Relaxed point defects in InV2O5 (Cmcm)

Each is one defect in a periodic cell, named by the atoms that it adds and removes. Nearby atoms may have rearranged, and its site needn't be the most stable one. Unless it was free, the lattice is the bulk crystal's, which may come from another functional.

One O vacancy (In10O49V20, net moment 30 μB), relaxed in r2SCAN:
79
Lattice="0 -9.9832 0 -9.1291 4.9916 0 0 0 -10.5994" pbc="T T T"
V 0 -1.292 -10.209
O 0 -6.848 -9.99
V -1.842 -6.307 -9.963
O -1.758 -1.825 -10.008
V -7.287 -1.316 -9.963
O -7.371 3.166 -10.008
O -3.661 -6.813 -9.914
V -5.511 -6.319 -9.932
O -5.468 -1.821 -9.914
V -3.618 -1.327 -9.932
O 0 -9.557 -9.506
O -1.813 -4.537 -9.455
O -7.316 0.454 -9.455
O -5.506 -4.535 -9.447
O -3.623 0.457 -9.447
In 0 -8.143 -7.95
O -1.825 -7.146 -7.95
In -5.395 -3.081 -7.95
In -1.484 -3.061 -7.95
O -7.304 -2.154 -7.95
O -3.483 -2.179 -7.95
In -7.645 1.931 -7.95
In -3.734 1.911 -7.95
O -5.646 2.812 -7.95
O -5.506 -4.535 -6.452
O -3.623 0.457 -6.452
O 0 -9.557 -6.393
O -1.813 -4.537 -6.444
O -7.316 0.454 -6.444
O -3.661 -6.813 -5.985
V -5.511 -6.319 -5.967
O -5.468 -1.821 -5.985
V -3.618 -1.327 -5.967
O 0 -6.848 -5.909
V -1.842 -6.307 -5.936
O -1.758 -1.825 -5.891
V -7.287 -1.316 -5.936
O -7.371 3.166 -5.891
V 0 -1.292 -5.691
V 0 -8.608 -4.693
O -1.85 -8.134 -4.664
V -5.469 -3.682 -4.711
V -1.859 -3.696 -4.703
O -3.657 -3.158 -4.743
O -7.279 -3.143 -4.664
V -7.27 1.296 -4.703
V -3.66 1.31 -4.711
O -5.472 1.833 -4.743
O 0 -3.15 -4.6
O -1.861 -5.46 -4.182
O -5.475 -5.44 -4.19
O -7.268 -0.468 -4.182
O -3.654 -0.448 -4.19
O 0 -0.426 -4.075
O -3.685 -7.871 -2.65
O 0 -7.813 -2.65
In -1.855 -6.875 -2.65
In -5.471 -6.827 -2.65
O -5.444 -2.88 -2.65
O -1.883 -2.895 -2.65
In 0 -1.994 -2.65
In -7.274 -1.884 -2.65
In -3.658 -1.835 -2.65
O -7.246 2.097 -2.65
O 0 -0.426 -1.224
O -1.861 -5.46 -1.118
O -5.475 -5.44 -1.11
O -7.268 -0.468 -1.118
O -3.654 -0.448 -1.11
O 0 -3.15 -0.7
V 0 -8.608 -0.607
O -1.85 -8.134 -0.636
V -5.469 -3.682 -0.589
V -1.859 -3.696 -0.596
O -3.657 -3.158 -0.557
O -7.279 -3.143 -0.636
V -7.27 1.296 -0.596
V -3.66 1.31 -0.589
O -5.472 1.833 -0.557
